Relaxed point defects in ZnSe2Li2 (Pmm2)

Each is one defect in a periodic cell, named by the atoms that it adds and removes. Nearby atoms may have rearranged, and its site needn't be the most stable one. Unless it was free, the lattice is the bulk crystal's, which may come from another functional.

Se in place of one Zn atom (Li96Se97Zn47, charge +2), relaxed in r2SCAN+rVV10:
240
Lattice="8.2092 -8.2205 0 -8.2092 -8.2205 0 0 0 -34.5841" pbc="T T T"
Se 0.001 -14.386 -34.562
Se -4.105 -10.277 -34.565
Se 0 -10.275 -34.565
Se 4.104 -10.275 -34.565
Se -4.106 -6.166 -34.562
Se 0 -6.166 -34.562
Se 4.104 -6.166 -34.562
Se 0 -2.056 -34.565
Zn 0 -12.33 -33.17
Zn -4.104 -8.223 -33.171
Zn 0.001 -8.222 -33.17
Zn 4.103 -8.222 -33.169
Zn -4.105 -4.109 -33.171
Zn 0.001 -4.11 -33.169
Zn 4.103 -4.11 -33.17
Zn 0 -0.002 -33.171
Se -2.052 -12.329 -31.74
Se 2.052 -12.325 -31.738
Se -6.157 -8.226 -31.738
Se -2.053 -8.222 -31.74
Se 2.053 -8.22 -31.736
Se 6.157 -8.222 -31.74
Se -2.052 -4.109 -31.74
Se 2.052 -4.111 -31.736
Li -6.157 -6.165 -30.453
Li -2.053 -10.276 -30.442
Li 2.053 -10.273 -30.438
Li -2.049 -6.166 -30.447
Li 2.053 -6.166 -30.438
Li 6.154 -6.166 -30.447
Li -2.052 -2.055 -30.442
Li 2.052 -2.058 -30.439
Li -0.001 -12.327 -30.121
Li 4.106 -12.327 -30.12
Li -4.103 -8.224 -30.121
Li -0.002 -8.219 -30.119
Li 4.108 -8.219 -30.119
Li -0.003 -4.112 -30.119
Li 4.107 -4.112 -30.119
Li -0.001 -0.003 -30.121
Se 0.001 -14.386 -28.748
Se -4.101 -10.278 -28.738
Se -0.003 -10.272 -28.738
Se 4.109 -10.272 -28.737
Se -4.104 -6.165 -28.748
Se -0.002 -6.165 -28.74
Se 4.109 -6.166 -28.739
Se -0.003 -2.058 -28.737
Zn -2.046 -14.386 -27.378
Zn -2.052 -10.274 -27.37
Zn 2.052 -10.241 -27.38
Zn -6.157 -6.164 -27.393
Zn -2.056 -6.162 -27.379
Zn 2.053 -6.165 -27.371
Zn -2.051 -2.054 -27.369
Zn 2.053 -2.089 -27.38
Se -2.059 -12.337 -25.984
Se 2.053 -12.322 -26.013
Se -6.157 -8.227 -26.014
Se -2.046 -8.211 -25.985
Se 2.053 -8.213 -25.982
Se 6.152 -8.214 -25.982
Se -2.045 -4.115 -25.982
Se 2.053 -4.116 -25.982
Zn 0.006 -12.218 -24.722
Zn 4.099 -12.218 -24.721
Zn -4.112 -8.331 -24.722
Zn 0.008 -8.203 -24.659
Zn 4.098 -8.205 -24.657
Zn 0.009 -4.122 -24.658
Zn 4.097 -4.123 -24.658
Zn 0.008 -0.109 -24.72
Se -0.076 -14.384 -23.354
Se -4.027 -6.164 -23.356
Se -4.098 -10.294 -23.269
Se -0.004 -10.254 -23.27
Se 4.111 -10.255 -23.27
Se 0.006 -6.164 -23.277
Se 4.1 -6.164 -23.275
Se -0.005 -2.072 -23.27
Zn 2.054 -10.16 -21.967
Zn 2.054 -2.168 -21.968
Se 2.051 -14.382 -21.914
Zn -2.051 -10.272 -21.912
Zn -1.967 -6.163 -21.851
Zn 2.053 -6.164 -21.909
Zn 6.071 -6.161 -21.852
Zn -2.051 -2.053 -21.912
Se -2.067 -12.325 -20.557
Se -2.038 -8.222 -20.556
Se 6.144 -8.221 -20.557
Se -2.038 -4.105 -20.556
Se 2.053 -12.188 -20.471
Se -6.156 -8.365 -20.469
Se 2.054 -8.197 -20.539
Se 2.054 -4.131 -20.538
Zn 0.01 -8.211 -19.162
Zn 4.098 -8.21 -19.162
Zn 0.01 -4.12 -19.163
Zn 4.096 -4.119 -19.161
Zn -0.093 -12.329 -19.115
Zn -4.012 -8.22 -19.112
Zn 8.118 -8.221 -19.114
Zn -4.01 -4.109 -19.112
Se -0.004 -14.384 -17.823
Se -4.112 -10.284 -17.835
Se 0.006 -10.267 -17.835
Se 4.098 -10.266 -17.836
Se -4.101 -6.164 -17.822
Se 0.001 -6.165 -17.839
Se 4.105 -6.165 -17.84
Se 0.006 -2.065 -17.835
Zn -2.053 -10.276 -16.454
Zn 2.053 -6.165 -16.458
Zn -2.053 -2.055 -16.454
Zn 2.053 -10.276 -16.447
Zn -6.158 -6.165 -16.443
Zn -2.03 -6.166 -16.448
Zn 6.135 -6.166 -16.448
Zn 2.051 -2.054 -16.446
Se -2.052 -12.33 -15.078
Se 2.052 -12.332 -15.075
Se -6.158 -8.219 -15.075
Se -2.052 -8.222 -15.078
Se 2.052 -8.221 -15.077
Se 6.156 -8.222 -15.078
Se -2.052 -4.109 -15.079
Se 2.052 -4.11 -15.076
Li -0.001 -12.33 -13.617
Li -4.104 -8.221 -13.618
Li 0.001 -8.222 -13.619
Li 4.104 -8.222 -13.619
Li -4.104 -4.11 -13.618
Li 0 -4.109 -13.619
Li 4.104 -4.109 -13.62
Li -0.001 -0.001 -13.617
Li -2.052 -10.276 -13.472
Li 2.052 -10.274 -13.471
Li -6.157 -6.165 -13.469
Li -2.052 -6.166 -13.472
Li 2.052 -6.166 -13.475
Li 6.156 -6.166 -13.472
Li -2.052 -2.055 -13.473
Li 2.052 -2.057 -13.471
Se -0.001 -14.386 -12.072
Se -4.104 -10.275 -12.071
Se -0.001 -10.277 -12.071
Se 4.105 -10.276 -12.071
Se -4.104 -6.166 -12.072
Se 0 -6.165 -12.073
Se 4.104 -6.166 -12.073
Se -0.001 -2.055 -12.071
Li -0.001 -12.331 -10.545
Li -2.053 -10.276 -10.519
Li 2.052 -10.276 -10.519
Li -4.104 -8.221 -10.546
Li 0 -8.221 -10.547
Li 4.104 -8.221 -10.547
Li -6.157 -6.166 -10.519
Li -2.052 -6.166 -10.519
Li 2.052 -6.166 -10.52
Li 6.156 -6.166 -10.519
Li -4.104 -4.111 -10.546
Li 0 -4.11 -10.546
Li 4.104 -4.111 -10.547
Li -2.053 -2.056 -10.519
Li 2.052 -2.055 -10.519
Li -0.001 0 -10.546
Se -2.053 -12.331 -9.045
Se 2.052 -12.331 -9.045
Se -6.157 -8.221 -9.045
Se -2.053 -8.221 -9.045
Se 2.052 -8.221 -9.045
Se 6.156 -8.221 -9.045
Se -2.052 -4.111 -9.045
Se 2.052 -4.111 -9.045
Li 0 -12.331 -7.521
Li -2.053 -10.276 -7.517
Li 2.052 -10.276 -7.517
Li -4.105 -8.221 -7.521
Li 0 -8.221 -7.521
Li 4.104 -8.221 -7.521
Li -6.157 -6.166 -7.517
Li -2.053 -6.166 -7.517
Li 2.052 -6.166 -7.518
Li 6.157 -6.166 -7.517
Li -4.105 -4.111 -7.521
Li 0 -4.111 -7.521
Li 4.104 -4.111 -7.521
Li -2.053 -2.055 -7.517
Li 2.052 -2.056 -7.518
Li 0 0 -7.521
Se 0 -14.386 -6.017
Se -4.105 -10.276 -6.017
Se 0 -10.276 -6.017
Se 4.104 -10.276 -6.017
Se -4.105 -6.166 -6.017
Se 0 -6.166 -6.017
Se 4.104 -6.166 -6.017
Se 0 -2.056 -6.017
Li 0 -12.331 -4.52
Li -2.053 -10.276 -4.492
Li 2.052 -10.276 -4.493
Li -4.105 -8.221 -4.52
Li 0 -8.221 -4.52
Li 4.104 -8.221 -4.52
Li -6.157 -6.166 -4.492
Li -2.053 -6.166 -4.492
Li 2.052 -6.166 -4.493
Li 6.157 -6.166 -4.492
Li -4.105 -4.111 -4.52
Li 0 -4.111 -4.52
Li 4.104 -4.111 -4.52
Li -2.052 -2.056 -4.492
Li 2.052 -2.056 -4.493
Li 0 0 -4.52
Se -2.052 -12.331 -2.99
Se 2.052 -12.331 -2.99
Se -6.157 -8.221 -2.99
Se -2.053 -8.221 -2.99
Se 2.052 -8.221 -2.99
Se 6.157 -8.221 -2.99
Se -2.053 -4.111 -2.99
Se 2.052 -4.111 -2.99
Li 0 -12.331 -1.566
Li -4.105 -8.221 -1.566
Li 0 -8.22 -1.566
Li 4.104 -8.22 -1.566
Li -4.105 -4.111 -1.566
Li 0 -4.111 -1.566
Li 4.104 -4.111 -1.566
Li 0 0 -1.566
Li -2.052 -10.276 -1.418
Li 2.052 -10.276 -1.419
Li -6.157 -6.166 -1.418
Li -2.053 -6.166 -1.417
Li 2.052 -6.166 -1.418
Li 6.157 -6.166 -1.417
Li -2.053 -2.056 -1.418
Li 2.052 -2.056 -1.419

Se in place of one Zn atom (Li96Se97Zn47, charge +1, atomic moments summing to 0.7 μB), relaxed in r2SCAN+rVV10:
240
Lattice="8.2092 -8.2205 0 -8.2092 -8.2205 0 0 0 -34.5841" pbc="T T T"
Se 0.001 -14.386 -34.577
Se -4.104 -10.276 -34.578
Se 0.001 -10.275 -34.578
Se 4.105 -10.275 -34.578
Se -4.104 -6.165 -34.577
Se 0 -6.166 -34.577
Se 4.105 -6.165 -34.577
Se 0 -2.056 -34.578
Zn -4.103 -12.33 -33.168
Zn 0.005 -12.33 -33.169
Zn -8.205 -8.222 -33.17
Zn -4.099 -8.222 -33.169
Zn 0.004 -8.221 -33.167
Zn 4.107 -8.221 -33.168
Zn -4.098 -4.109 -33.168
Zn 0.003 -4.111 -33.167
Se -2.048 -12.33 -31.758
Se 2.057 -12.327 -31.758
Se -6.152 -8.222 -31.758
Se -2.048 -8.221 -31.756
Se 2.057 -8.22 -31.755
Se 6.161 -8.221 -31.758
Se -2.048 -4.109 -31.755
Se 2.055 -4.109 -31.755
Li -2.049 -14.386 -30.44
Li -6.151 -10.275 -30.433
Li -2.046 -10.276 -30.434
Li 2.058 -10.274 -30.432
Li -6.148 -6.164 -30.442
Li -2.045 -6.165 -30.435
Li 2.056 -6.165 -30.433
Li -2.045 -2.053 -30.432
Li -4.099 -12.332 -30.114
Li 0.006 -12.33 -30.118
Li -8.203 -8.22 -30.118
Li -4.1 -8.219 -30.115
Li 0.005 -8.222 -30.11
Li 4.11 -8.218 -30.115
Li -4.099 -4.108 -30.112
Li 0.005 -4.107 -30.11
Se 0.014 -14.385 -28.763
Se -4.093 -10.276 -28.759
Se 0.012 -10.279 -28.754
Se 4.118 -10.271 -28.756
Se -4.099 -6.164 -28.758
Se 0.01 -6.164 -28.758
Se 4.121 -6.165 -28.756
Se 0.012 -2.049 -28.754
Zn -2.03 -14.382 -27.38
Zn -6.139 -10.278 -27.372
Zn -2.044 -10.264 -27.374
Zn 2.07 -10.268 -27.373
Zn -6.149 -6.163 -27.374
Zn -2.044 -6.157 -27.374
Zn 2.066 -6.163 -27.371
Zn -2.039 -2.055 -27.372
Se -2.043 -12.33 -26.008
Se 2.081 -12.328 -26.002
Se -6.129 -8.218 -26.002
Se -2.046 -8.213 -26.009
Se 2.065 -8.22 -26.008
Se 6.168 -8.212 -26.004
Se -2.043 -4.107 -26.006
Se 2.067 -4.106 -26.009
Zn -4.095 -12.332 -24.667
Zn 0.025 -12.206 -24.725
Zn 0.007 -8.195 -24.674
Zn 4.113 -8.216 -24.665
Zn 0.011 -4.126 -24.673
Zn 0.027 -0.111 -24.72
Zn -4.083 -8.226 -24.643
Zn -4.082 -4.104 -24.644
Se -0.163 -14.377 -23.395
Se -4.085 -10.288 -23.291
Se 4.124 -10.263 -23.29
Se 0.004 -10.243 -23.276
Se -4.018 -6.165 -23.303
Se 0.012 -6.161 -23.281
Se 4.078 -6.163 -23.291
Se 0.005 -2.081 -23.275
Zn 2.075 -10.134 -21.98
Zn 2.074 -2.188 -21.976
Zn -2.051 -10.272 -21.912
Zn -2.016 -6.164 -21.904
Zn 2.043 -6.164 -21.908
Zn 6.046 -6.165 -21.867
Zn -2.049 -2.055 -21.912
Se 1.598 -14.38 -21.639
Se -2.051 -12.326 -20.552
Se -2.03 -8.221 -20.557
Se 6.165 -8.223 -20.551
Se -2.034 -4.107 -20.558
Se 2.051 -12.081 -20.464
Se -6.152 -8.465 -20.463
Se 2.059 -8.186 -20.529
Se 2.056 -4.144 -20.529
Zn -4.032 -8.237 -19.151
Zn 0.003 -8.213 -19.162
Zn 4.118 -8.216 -19.163
Zn -4.034 -4.099 -19.15
Zn -0.001 -4.122 -19.162
Zn 4.113 -4.118 -19.161
Zn -0.051 -12.29 -19.122
Zn -0.04 -0.044 -19.128
Se 0.015 -14.39 -17.852
Se -4.11 -10.284 -17.814
Se 4.1 -10.27 -17.817
Se -0.022 -10.249 -17.792
Se -4.111 -6.168 -17.848
Se -0.003 -6.167 -17.817
Se 4.119 -6.167 -17.818
Se -0.022 -2.083 -17.795
Zn -2.033 -14.388 -16.465
Zn 2.046 -10.275 -16.454
Zn -6.157 -6.167 -16.464
Zn -2.058 -6.167 -16.464
Zn 2.058 -6.168 -16.462
Zn 2.043 -2.059 -16.454
Zn -2.075 -10.272 -16.439
Zn 6.137 -10.284 -16.44
Se -2.049 -12.336 -15.06
Se 2.053 -12.335 -15.066
Se -6.157 -8.219 -15.066
Se -2.065 -8.214 -15.055
Se 2.055 -8.221 -15.059
Se 6.16 -8.219 -15.061
Se -2.064 -4.12 -15.054
Se 2.055 -4.114 -15.059
Li 0.002 -12.332 -13.622
Li 4.098 -12.334 -13.616
Li -4.111 -8.219 -13.616
Li -0.003 -8.219 -13.626
Li 4.107 -8.22 -13.622
Li -0.002 -4.114 -13.626
Li 4.107 -4.114 -13.623
Li 0.001 -0.002 -13.623
Li -2.053 -10.276 -13.479
Li 2.052 -10.274 -13.482
Li -6.159 -6.167 -13.482
Li -2.058 -6.167 -13.474
Li 2.052 -6.167 -13.48
Li 6.155 -6.167 -13.479
Li -2.053 -2.057 -13.48
Li 2.052 -2.059 -13.482
Se -0.001 -14.387 -12.053
Se -4.106 -10.277 -12.053
Se 0 -10.276 -12.055
Se 4.104 -10.276 -12.053
Se -0.002 -6.166 -12.053
Se 4.104 -6.167 -12.052
Se 0 -2.057 -12.055
Se -4.11 -6.167 -12.048
Li 2.049 -14.387 -10.519
Li -0.001 -12.331 -10.548
Li 4.103 -12.331 -10.546
Li -2.053 -10.276 -10.522
Li 2.051 -10.276 -10.522
Li -4.106 -8.222 -10.546
Li -0.001 -8.221 -10.549
Li 4.103 -8.221 -10.548
Li -2.054 -6.166 -10.52
Li 2.051 -6.166 -10.522
Li 6.156 -6.166 -10.521
Li -0.001 -4.111 -10.549
Li 4.103 -4.111 -10.548
Li -2.053 -2.056 -10.522
Li 2.051 -2.056 -10.522
Li -0.001 -0.002 -10.549
Se -2.053 -12.331 -9.033
Se 2.05 -12.331 -9.033
Se -6.159 -8.222 -9.033
Se -2.053 -8.221 -9.033
Se 2.051 -8.221 -9.033
Se 6.156 -8.221 -9.034
Se -2.053 -4.111 -9.033
Se 2.051 -4.111 -9.033
Li -0.002 -12.331 -7.522
Li -2.054 -10.276 -7.519
Li 2.051 -10.276 -7.519
Li -4.106 -8.221 -7.523
Li -0.001 -8.221 -7.523
Li 4.103 -8.221 -7.523
Li -6.158 -6.166 -7.519
Li -2.053 -6.166 -7.519
Li 2.051 -6.166 -7.52
Li 6.156 -6.166 -7.52
Li -4.106 -4.111 -7.523
Li -0.001 -4.111 -7.523
Li 4.103 -4.111 -7.523
Li -2.053 -2.056 -7.519
Li 2.051 -2.056 -7.519
Li -0.002 -0.001 -7.523
Se -0.001 -14.386 -6.017
Se -4.106 -10.276 -6.017
Se -0.001 -10.276 -6.017
Se 4.103 -10.276 -6.017
Se -4.106 -6.166 -6.017
Se -0.001 -6.166 -6.017
Se 4.103 -6.166 -6.017
Se -0.001 -2.056 -6.017
Li -0.001 -12.331 -4.521
Li -2.054 -10.276 -4.494
Li 2.051 -10.276 -4.494
Li -4.106 -8.221 -4.521
Li -0.001 -8.221 -4.521
Li 4.103 -8.221 -4.521
Li -6.158 -6.166 -4.495
Li -2.054 -6.166 -4.495
Li 2.051 -6.166 -4.495
Li 6.156 -6.166 -4.495
Li -4.106 -4.111 -4.521
Li -0.001 -4.111 -4.521
Li 4.103 -4.111 -4.521
Li -2.054 -2.056 -4.495
Li 2.051 -2.056 -4.495
Li -0.001 0 -4.521
Se -2.053 -12.331 -2.999
Se 2.051 -12.331 -2.999
Se -6.158 -8.221 -2.999
Se -2.053 -8.221 -2.999
Se 2.052 -8.221 -2.999
Se 6.156 -8.221 -2.999
Se -2.053 -4.111 -2.999
Se 2.051 -4.111 -2.999
Li 0 -12.331 -1.564
Li -4.105 -8.22 -1.564
Li -0.001 -8.22 -1.564
Li 4.104 -8.22 -1.564
Li -4.105 -4.111 -1.564
Li -0.001 -4.111 -1.564
Li 4.104 -4.111 -1.564
Li -0.001 0 -1.565
Li -2.052 -10.276 -1.421
Li 2.052 -10.276 -1.421
Li -6.157 -6.166 -1.42
Li -2.052 -6.166 -1.42
Li 2.052 -6.166 -1.42
Li 6.157 -6.166 -1.42
Li -2.052 -2.055 -1.422
Li 2.052 -2.056 -1.421

Li in place of one Se atom (Li97Se95Zn48, charge +1), relaxed in r2SCAN+rVV10:
240
Lattice="8.2092 -8.2205 0 -8.2092 -8.2205 0 0 0 -34.5841" pbc="T T T"
Se 4.086 -10.257 -34.564
Se -0.034 -10.234 -34.555
Se -4.121 -6.156 -34.563
Se -0.023 -6.181 -34.56
Se 4.066 -6.139 -34.563
Se 0.02 -2.074 -34.564
Se 0.006 -14.37 -34.499
Se -4.119 -10.208 -34.535
Zn -3.399 -8.138 -33.457
Zn 0.014 -12.305 -33.177
Zn -0.072 -4.123 -33.201
Zn -4.021 -12.395 -33.121
Zn 4.112 -12.27 -33.14
Li -6.209 -10.012 -33.145
Zn 0.14 -8.209 -33.147
Zn 4.135 -8.206 -33.126
Zn -7.791 -7.923 -32.596
Se 2.057 -3.923 -31.757
Se 2.056 -12.407 -31.748
Se -2.031 -12.315 -31.732
Se 2.085 -8.172 -31.702
Se 6.114 -8.201 -31.722
Se -2.063 -4.108 -31.744
Se -1.927 -8.219 -31.639
Li -6.239 -6.435 -30.632
Li 2.07 -10.295 -30.428
Li 6.088 -10.271 -30.41
Li -2.012 -6.104 -30.359
Li 2.062 -6.069 -30.4
Li 6.118 -6.15 -30.389
Li -1.981 -10.328 -30.349
Li -6.236 -10.08 -30.255
Li 0.07 -12.365 -30.059
Li -4.093 -12.297 -30.086
Li 4.047 -12.343 -30.082
Li 4.141 -8.198 -30.053
Li -0.024 -4.063 -30.081
Li 0.142 -8.205 -29.988
Li 7.959 -8.249 -30.012
Li -3.701 -8.235 -29.821
Se -0.007 -14.413 -28.765
Se 4.081 -10.285 -28.75
Se -4.15 -6.162 -28.781
Se -4.137 -10.292 -28.734
Se 0.004 -10.298 -28.741
Se -0.003 -6.12 -28.745
Se 4.079 -6.127 -28.747
Se -0.025 -2.056 -28.715
Zn 2.018 -14.392 -27.324
Zn -2.045 -10.295 -27.299
Zn 2.054 -10.296 -27.305
Zn 6.112 -10.28 -27.304
Zn -2.082 -6.164 -27.32
Zn 2.046 -6.159 -27.305
Zn 6.145 -6.177 -27.328
Zn 2.017 -2.058 -27.263
Se -2.063 -12.348 -25.984
Se 2.034 -12.348 -25.98
Se -6.175 -8.214 -25.97
Se -2.067 -8.225 -25.997
Se 2.029 -8.226 -25.99
Se 6.13 -8.223 -25.984
Se -2.079 -4.121 -25.983
Se 2.032 -4.119 -25.959
Zn -0.015 -12.342 -24.606
Zn 4.081 -12.344 -24.605
Zn -4.116 -8.232 -24.608
Zn -0.019 -8.226 -24.613
Zn 4.076 -8.224 -24.612
Zn 8.179 -8.224 -24.609
Zn -0.03 -4.117 -24.604
Zn 4.096 -4.126 -24.604
Se -0.016 -14.396 -23.264
Se -4.113 -10.286 -23.266
Se -0.015 -10.282 -23.274
Se 4.089 -10.283 -23.27
Se -4.115 -6.179 -23.263
Se -0.018 -6.176 -23.268
Se 4.092 -6.177 -23.261
Se -0.02 -2.06 -23.269
Zn -2.061 -10.29 -21.899
Zn 2.036 -10.289 -21.904
Zn 6.139 -10.287 -21.9
Zn -6.17 -6.181 -21.9
Zn -2.065 -6.179 -21.893
Zn 2.035 -6.176 -21.901
Zn 6.144 -6.178 -21.893
Zn 2.037 -2.07 -21.906
Se -2.06 -12.341 -20.553
Se 2.044 -12.342 -20.555
Se -6.165 -8.237 -20.556
Se -2.059 -8.236 -20.553
Se 2.044 -8.233 -20.557
Se 6.148 -8.234 -20.554
Se -2.061 -4.119 -20.554
Se 2.045 -4.119 -20.555
Zn -0.006 -12.344 -19.188
Zn -4.112 -8.234 -19.186
Zn -0.005 -8.233 -19.185
Zn 4.096 -8.232 -19.186
Zn -4.113 -4.121 -19.188
Zn -0.007 -4.121 -19.188
Zn 4.097 -4.121 -19.188
Zn -0.007 -0.014 -19.187
Se 0.001 -14.396 -17.838
Se -4.107 -10.287 -17.837
Se 0.002 -10.287 -17.838
Se 4.102 -10.286 -17.838
Se -4.107 -6.174 -17.839
Se 0 -6.173 -17.838
Se 4.103 -6.173 -17.838
Se 0.001 -2.066 -17.838
Zn -2.05 -10.278 -16.49
Zn 2.053 -10.278 -16.487
Zn -6.156 -6.168 -16.488
Zn -2.051 -6.167 -16.49
Zn 2.053 -6.167 -16.488
Zn 6.158 -6.167 -16.49
Zn -2.052 -2.057 -16.49
Zn 2.053 -2.057 -16.487
Se -2.051 -12.331 -15.068
Se 2.053 -12.332 -15.067
Se -6.156 -8.221 -15.067
Se -2.051 -8.221 -15.068
Se 2.053 -8.221 -15.067
Se 6.157 -8.221 -15.068
Se -2.052 -4.111 -15.068
Se 2.053 -4.111 -15.067
Li 0.001 -16.436 -13.643
Li -4.103 -12.326 -13.643
Li 0.001 -12.326 -13.643
Li 4.106 -12.326 -13.643
Li -4.103 -8.215 -13.644
Li 0.001 -8.215 -13.643
Li 4.106 -8.215 -13.642
Li 0.001 -4.104 -13.643
Li -2.051 -14.382 -13.507
Li 2.053 -14.383 -13.506
Li -6.156 -10.272 -13.507
Li -2.051 -10.272 -13.508
Li 2.054 -10.272 -13.507
Li 6.158 -10.272 -13.507
Li -2.051 -6.162 -13.507
Li 2.054 -6.162 -13.506
Se 0.001 -14.376 -12.057
Se -4.104 -10.266 -12.057
Se 0.001 -10.267 -12.057
Se 4.105 -10.266 -12.057
Se -4.104 -6.156 -12.057
Se 0.001 -6.156 -12.057
Se 4.106 -6.156 -12.057
Se 0.001 -2.046 -12.057
Li -0.001 -16.429 -10.567
Li -4.105 -12.319 -10.568
Li 0 -12.319 -10.567
Li 4.104 -12.319 -10.567
Li -4.105 -8.208 -10.569
Li 0.001 -8.209 -10.568
Li 4.105 -8.209 -10.566
Li -0.001 -4.098 -10.568
Li -2.052 -14.372 -10.542
Li 2.052 -14.371 -10.542
Li -6.157 -10.261 -10.543
Li -2.052 -10.262 -10.544
Li 2.053 -10.262 -10.542
Li 6.157 -10.261 -10.542
Li -2.052 -6.151 -10.543
Li 2.053 -6.152 -10.542
Se -2.053 -12.315 -9.032
Se 2.05 -12.314 -9.03
Se -6.159 -8.204 -9.031
Se -2.052 -8.205 -9.033
Se 2.053 -8.205 -9.03
Se 6.156 -8.205 -9.03
Se -2.054 -4.094 -9.032
Se 2.051 -4.095 -9.032
Li -0.003 -16.42 -7.533
Li -2.053 -14.368 -7.532
Li 2.046 -14.367 -7.534
Li -4.106 -12.315 -7.54
Li -0.003 -12.312 -7.535
Li 4.102 -12.31 -7.537
Li -6.163 -10.258 -7.539
Li -2.053 -10.258 -7.538
Li 2.052 -10.257 -7.531
Li 6.153 -10.258 -7.533
Li -4.106 -8.2 -7.543
Li -0.001 -8.203 -7.539
Li 4.105 -8.202 -7.534
Li -2.055 -6.148 -7.538
Li 2.053 -6.148 -7.535
Li -0.003 -4.091 -7.539
Se -0.007 -14.364 -6.001
Se -4.107 -10.257 -6.012
Se -0.003 -10.257 -6.003
Se 4.104 -10.255 -6
Se -4.11 -6.144 -6.009
Se -0.003 -6.147 -6.009
Se 4.108 -6.148 -6.004
Se -0.007 -2.034 -6.007
Li -2.055 -14.369 -4.484
Li 2.043 -14.359 -4.506
Li -4.097 -12.312 -4.538
Li -0.001 -12.309 -4.518
Li 4.103 -12.311 -4.529
Li -6.165 -10.254 -4.526
Li -2.057 -10.259 -4.513
Li 2.051 -10.258 -4.499
Li 6.155 -10.248 -4.491
Li -4.125 -8.2 -4.549
Li -0.004 -8.2 -4.536
Li 4.108 -8.2 -4.518
Li 8.186 -8.198 -4.517
Li 2.054 -6.153 -4.515
Li -2.058 -6.14 -4.515
Li -0.002 -4.09 -4.536
Se -2.05 -12.308 -2.966
Se 2.054 -12.315 -2.97
Se -6.197 -8.194 -2.992
Se -2.072 -8.199 -2.989
Se 2.043 -8.2 -2.983
Se 6.159 -8.197 -2.953
Se -2.045 -4.09 -2.985
Se 2.064 -4.098 -3
Li 4.119 -12.276 -1.581
Li -4.156 -8.161 -1.646
Li -0.012 -8.206 -1.576
Li 4.096 -8.208 -1.563
Li 0.017 -4.082 -1.563
Li 4.106 -4.141 -1.585
Li 0.007 -12.34 -1.528
Li -2.051 -10.256 -1.468
Li -2.056 -6.13 -1.454
Li 2.013 -2.04 -1.532
Li -0.02 -16.41 -1.449
Li -2.041 -14.374 -1.363
Li 2.007 -14.371 -1.413
Li 2.03 -10.255 -1.418
Li 6.168 -10.254 -1.4
Li 2.027 -6.15 -1.434
